Relaxed structures from a DFT study of N on Ge's site next to interstitial H in Ge (Fd-3m); at the measured lattice

They can include metastable forms, forms that only their symmetry keeps from distorting, and reference structures, such as a clean host or a free molecule. Many lattices were held, and may come from another functional. Learned potentials proposed many of the starting structures, and made any amorphous part.

A supercell with the defect (63 Ge, 1 H and 1 N atoms), relaxed in r2SCAN:
65
Lattice="-11.3141 0.0001 0 -0.0001 11.3155 0 0 0 -11.3156" pbc="T T T"
Ge -4.9 6.414 -10.871
Ge -10.569 0.746 -10.592
Ge -4.922 0.668 -10.595
Ge -2.133 3.503 -10.622
Ge -7.764 3.55 -10.597
Ge -10.647 6.393 -10.595
Ge -7.812 9.182 -10.622
Ge -2.114 9.201 -10.564
Ge -3.508 5.023 -9.304
Ge -6.291 7.807 -9.304
Ge -6.345 2.11 -9.212
Ge -0.696 2.137 -9.182
Ge -9.205 4.97 -9.212
Ge -0.672 7.86 -9.166
Ge -9.178 10.619 -9.182
Ge -3.455 10.644 -9.166
Ge -7.755 0.707 -7.773
Ge -10.607 3.56 -7.773
Ge -4.933 3.567 -7.838
Ge -7.748 6.382 -7.838
Ge -2.106 6.393 -7.821
Ge -4.922 9.209 -7.821
Ge -2.094 0.742 -7.729
Ge -10.572 9.221 -7.729
Ge -9.208 2.106 -6.378
Ge -6.39 4.924 -6.42
Ge -0.733 4.968 -6.375
Ge -3.546 7.769 -6.397
Ge -6.347 10.583 -6.375
Ge -3.525 2.156 -6.35
Ge -9.158 7.79 -6.35
Ge -0.69 10.625 -6.331
Ge -7.799 3.516 -4.974
Ge -4.983 6.332 -5.017
Ge -2.135 9.18 -4.971
Ge -10.598 0.716 -4.909
Ge -4.94 0.659 -4.932
Ge -2.11 3.55 -4.923
Ge -10.655 6.374 -4.932
Ge -7.764 9.205 -4.923
Ge -6.395 2.069 -3.564
Ge -9.245 4.919 -3.564
Ge -3.617 4.922 -3.567
Ge -6.393 7.698 -3.567
Ge -0.728 2.112 -3.504
Ge -0.803 7.782 -3.476
Ge -3.533 10.513 -3.476
Ge -9.203 10.587 -3.504
Ge -4.99 3.475 -2.155
Ge -7.84 6.325 -2.155
Ge -7.75 0.653 -2.099
Ge -2.114 0.659 -2.09
Ge -10.661 3.565 -2.099
Ge -2.383 6.388 -2.083
Ge -4.927 8.932 -2.083
Ge -10.655 9.201 -2.09
N -3.883 7.432 -1.076
Ge -6.394 4.92 -0.778
Ge -9.167 2.147 -0.706
Ge -3.552 2.093 -0.727
Ge -0.81 5.019 -0.688
Ge -9.221 7.763 -0.727
Ge -6.296 10.506 -0.688
Ge -0.689 10.626 -0.618
H -3.273 8.042 -0.462

A supercell with the defect (63 Ge, 1 H and 1 N atoms), relaxed in HSE06:
65
Lattice="-11.3141 0.0001 0 -0.0001 11.3155 0 0 0 -11.3156" pbc="T T T"
Ge -4.892 6.423 -10.881
Ge -10.573 0.742 -10.596
Ge -4.922 0.668 -10.595
Ge -7.766 3.548 -10.602
Ge -2.128 3.507 -10.616
Ge -10.647 6.393 -10.595
Ge -7.807 9.187 -10.616
Ge -2.124 9.191 -10.564
Ge -3.508 5.03 -9.306
Ge -6.284 7.807 -9.306
Ge -6.349 2.109 -9.215
Ge -0.694 2.133 -9.181
Ge -9.206 4.965 -9.215
Ge -0.67 7.861 -9.165
Ge -9.181 10.622 -9.181
Ge -3.454 10.645 -9.164
Ge -7.76 0.709 -7.771
Ge -10.605 3.555 -7.771
Ge -4.936 3.568 -7.845
Ge -7.747 6.379 -7.845
Ge -2.105 6.395 -7.819
Ge -4.92 9.21 -7.819
Ge -2.098 0.743 -7.727
Ge -10.571 9.218 -7.727
Ge -9.202 2.113 -6.37
Ge -3.532 2.156 -6.352
Ge -6.387 4.927 -6.424
Ge -0.733 4.963 -6.376
Ge -9.158 7.783 -6.352
Ge -3.539 7.776 -6.393
Ge -6.352 10.582 -6.376
Ge -0.689 10.626 -6.333
Ge -7.792 3.523 -4.967
Ge -4.98 6.335 -5.021
Ge -2.129 9.186 -4.964
Ge -10.598 0.716 -4.91
Ge -4.943 0.655 -4.932
Ge -2.115 3.547 -4.925
Ge -10.659 6.371 -4.932
Ge -7.767 9.2 -4.925
Ge -6.391 2.069 -3.562
Ge -9.245 4.923 -3.562
Ge -3.621 4.921 -3.568
Ge -6.393 7.694 -3.568
Ge -0.73 2.111 -3.506
Ge -0.8 7.783 -3.472
Ge -3.532 10.516 -3.472
Ge -9.204 10.585 -3.506
Ge -4.987 3.473 -2.15
Ge -7.75 0.65 -2.102
Ge -2.115 0.659 -2.085
Ge -10.665 3.565 -2.102
Ge -7.842 6.328 -2.15
Ge -2.392 6.393 -2.084
Ge -4.922 8.923 -2.084
Ge -10.655 9.2 -2.085
N -3.886 7.429 -1.086
Ge -6.392 4.923 -0.778
Ge -9.17 2.144 -0.709
Ge -3.546 2.098 -0.72
Ge -0.811 5.024 -0.69
Ge -9.216 7.769 -0.72
Ge -6.291 10.504 -0.69
Ge -0.695 10.62 -0.615
H -3.279 8.036 -0.477

A supercell with the defect (63 Ge, 1 H and 1 N atoms), relaxed in PBEsol:
65
Lattice="-11.3141 0.0001 0 -0.0001 11.3155 0 0 0 -11.3156" pbc="T T T"
Ge -4.891 6.424 -10.88
Ge -10.57 0.744 -10.6
Ge -4.927 0.674 -10.598
Ge -7.765 3.55 -10.602
Ge -2.128 3.505 -10.62
Ge -10.64 6.388 -10.598
Ge -7.81 9.187 -10.62
Ge -2.103 9.212 -10.537
Ge -3.51 5.029 -9.312
Ge -6.286 7.805 -9.312
Ge -6.352 2.111 -9.212
Ge -0.699 2.128 -9.185
Ge -9.204 4.963 -9.213
Ge -0.664 7.848 -9.16
Ge -9.186 10.617 -9.185
Ge -3.467 10.651 -9.16
Ge -7.763 0.706 -7.774
Ge -10.608 3.551 -7.775
Ge -4.936 3.57 -7.847
Ge -7.745 6.379 -7.847
Ge -2.111 6.387 -7.82
Ge -4.928 9.204 -7.82
Ge -2.094 0.74 -7.721
Ge -10.575 9.221 -7.721
Ge -9.205 2.11 -6.373
Ge -3.531 2.161 -6.355
Ge -6.386 4.929 -6.424
Ge -0.735 4.959 -6.377
Ge -9.154 7.784 -6.355
Ge -3.539 7.776 -6.397
Ge -6.356 10.58 -6.377
Ge -0.692 10.623 -6.322
Ge -7.792 3.523 -4.972
Ge -4.977 6.337 -5.02
Ge -2.134 9.181 -4.959
Ge -10.596 0.718 -4.906
Ge -4.945 0.655 -4.939
Ge -2.113 3.546 -4.92
Ge -10.659 6.37 -4.939
Ge -7.768 9.202 -4.92
Ge -6.396 2.065 -3.566
Ge -9.249 4.919 -3.566
Ge -3.618 4.923 -3.566
Ge -6.391 7.697 -3.566
Ge -0.73 2.11 -3.503
Ge -0.802 7.768 -3.474
Ge -3.547 10.513 -3.474
Ge -9.204 10.586 -3.503
Ge -4.99 3.47 -2.156
Ge -7.844 6.325 -2.156
Ge -7.751 0.649 -2.101
Ge -2.121 0.657 -2.094
Ge -10.665 3.563 -2.101
Ge -2.388 6.384 -2.072
Ge -4.93 8.928 -2.072
Ge -10.658 9.194 -2.094
N -3.865 7.45 -1.067
Ge -6.39 4.925 -0.782
Ge -9.165 2.149 -0.716
Ge -3.546 2.098 -0.725
Ge -0.806 5.022 -0.693
Ge -9.216 7.769 -0.725
Ge -6.292 10.51 -0.693
Ge -0.692 10.623 -0.628
H -3.249 8.066 -0.444

A supercell with the defect (63 Ge, 1 H and 1 N atoms), relaxed in RPBE:
65
Lattice="-11.3141 0.0001 0 -0.0001 11.3155 0 0 0 -11.3156" pbc="T T T"
Ge -4.894 6.421 -10.87
Ge -10.572 0.742 -10.599
Ge -4.924 0.674 -10.597
Ge -7.768 3.547 -10.601
Ge -2.126 3.506 -10.618
Ge -10.641 6.391 -10.597
Ge -7.809 9.189 -10.618
Ge -2.129 9.187 -10.557
Ge -3.508 5.031 -9.308
Ge -6.283 7.807 -9.308
Ge -6.35 2.11 -9.212
Ge -0.696 2.13 -9.182
Ge -9.204 4.965 -9.212
Ge -0.667 7.857 -9.165
Ge -9.185 10.619 -9.182
Ge -3.458 10.648 -9.165
Ge -7.76 0.709 -7.772
Ge -10.605 3.554 -7.772
Ge -4.932 3.572 -7.849
Ge -7.742 6.382 -7.849
Ge -2.106 6.391 -7.82
Ge -4.924 9.209 -7.82
Ge -2.094 0.74 -7.721
Ge -10.574 9.221 -7.722
Ge -9.203 2.111 -6.37
Ge -3.535 2.16 -6.356
Ge -6.386 4.929 -6.425
Ge -0.735 4.96 -6.376
Ge -9.155 7.78 -6.356
Ge -3.537 7.778 -6.396
Ge -6.354 10.58 -6.376
Ge -0.69 10.626 -6.321
Ge -7.789 3.525 -4.97
Ge -4.976 6.339 -5.023
Ge -2.132 9.183 -4.958
Ge -10.594 0.72 -4.903
Ge -4.942 0.656 -4.938
Ge -2.112 3.543 -4.923
Ge -10.658 6.373 -4.938
Ge -7.771 9.203 -4.923
Ge -6.395 2.065 -3.565
Ge -9.249 4.919 -3.565
Ge -3.618 4.919 -3.572
Ge -6.396 7.697 -3.571
Ge -0.732 2.109 -3.5
Ge -0.799 7.77 -3.472
Ge -3.545 10.516 -3.472
Ge -9.205 10.584 -3.5
Ge -4.989 3.471 -2.153
Ge -7.844 6.326 -2.153
Ge -7.75 0.647 -2.098
Ge -2.119 0.654 -2.089
Ge -10.667 3.565 -2.098
Ge -2.378 6.38 -2.084
Ge -4.935 8.937 -2.083
Ge -10.66 9.196 -2.089
N -3.874 7.441 -1.077
Ge -6.392 4.923 -0.777
Ge -9.168 2.146 -0.717
Ge -3.545 2.099 -0.723
Ge -0.804 5.024 -0.692
Ge -9.215 7.77 -0.723
Ge -6.29 10.511 -0.692
Ge -0.7 10.615 -0.616
H -3.261 8.054 -0.463
